Relaxed structures from a DFT study of the reaction C2H4* → CH2CH* + H* on Mo(110) precovered with 8.0 O per nm²

They can include metastable forms and reference structures, such as a clean host or a free molecule. Learned potentials proposed many of the starting structures, and made any amorphous part.

A slab (Mo64O9), relaxed in rev-vdW-DF2 with the first 32 atoms held:
73
Lattice="10.9074 0 0 -3.6358 10.2836 0 0 0 22.5" pbc="T T F"
Mo 0 0 6
Mo 2.727 0 6
Mo 5.454 0 6
Mo 8.181 0 6
Mo -0.909 2.571 6
Mo 1.818 2.571 6
Mo 4.545 2.571 6
Mo 7.272 2.571 6
Mo -1.818 5.142 6
Mo 0.909 5.142 6
Mo 3.636 5.142 6
Mo 6.363 5.142 6
Mo -2.727 7.713 6
Mo 0 7.713 6
Mo 2.727 7.713 6
Mo 5.454 7.713 6
Mo 0.909 1.285 8.226
Mo 3.636 1.285 8.226
Mo 6.363 1.285 8.226
Mo 9.089 1.285 8.226
Mo 0 3.856 8.226
Mo 2.727 3.856 8.226
Mo 5.454 3.856 8.226
Mo 8.181 3.856 8.226
Mo -0.909 6.427 8.226
Mo 1.818 6.427 8.226
Mo 4.545 6.427 8.226
Mo 7.272 6.427 8.226
Mo -1.818 8.998 8.226
Mo 0.909 8.998 8.226
Mo 3.636 8.998 8.226
Mo 6.363 8.998 8.226
Mo 5.441 0.015 10.443
Mo 3.631 5.146 10.418
Mo 9.054 5.152 10.431
Mo 2.738 0.002 10.479
Mo 8.15 0.009 10.462
Mo 1.813 2.583 10.506
Mo 4.56 2.578 10.461
Mo 7.264 2.579 10.47
Mo 9.979 2.577 10.498
Mo 6.363 5.143 10.463
Mo 0.895 5.161 10.49
Mo -0.022 7.728 10.49
Mo 2.724 7.723 10.456
Mo 5.455 7.708 10.479
Mo 8.168 7.733 10.487
Mo 7.266 10.279 10.457
Mo 5.352 3.914 12.562
Mo 7.335 6.416 12.648
Mo 3.616 9.006 12.591
Mo 0.858 1.293 12.669
Mo 3.623 1.269 12.66
Mo 6.309 1.272 12.727
Mo 9.097 1.319 12.679
Mo 2.766 3.804 12.708
Mo 8.091 3.939 12.699
Mo -0.176 4.01 12.714
Mo 1.852 6.349 12.677
Mo -0.951 6.431 12.669
Mo 4.496 6.427 12.667
Mo 0.927 8.96 12.72
Mo 6.292 9.082 12.7
Mo -1.889 9.145 12.805
O 2.282 2.184 13.84
O -0.449 2.288 13.839
O 7.663 2.35 13.834
O 1.386 4.734 13.848
O 0.435 7.266 13.841
O 4.924 8.027 13.814
O 7.687 8.048 13.835
O -0.42 9.942 13.889
O 2.378 9.902 13.887
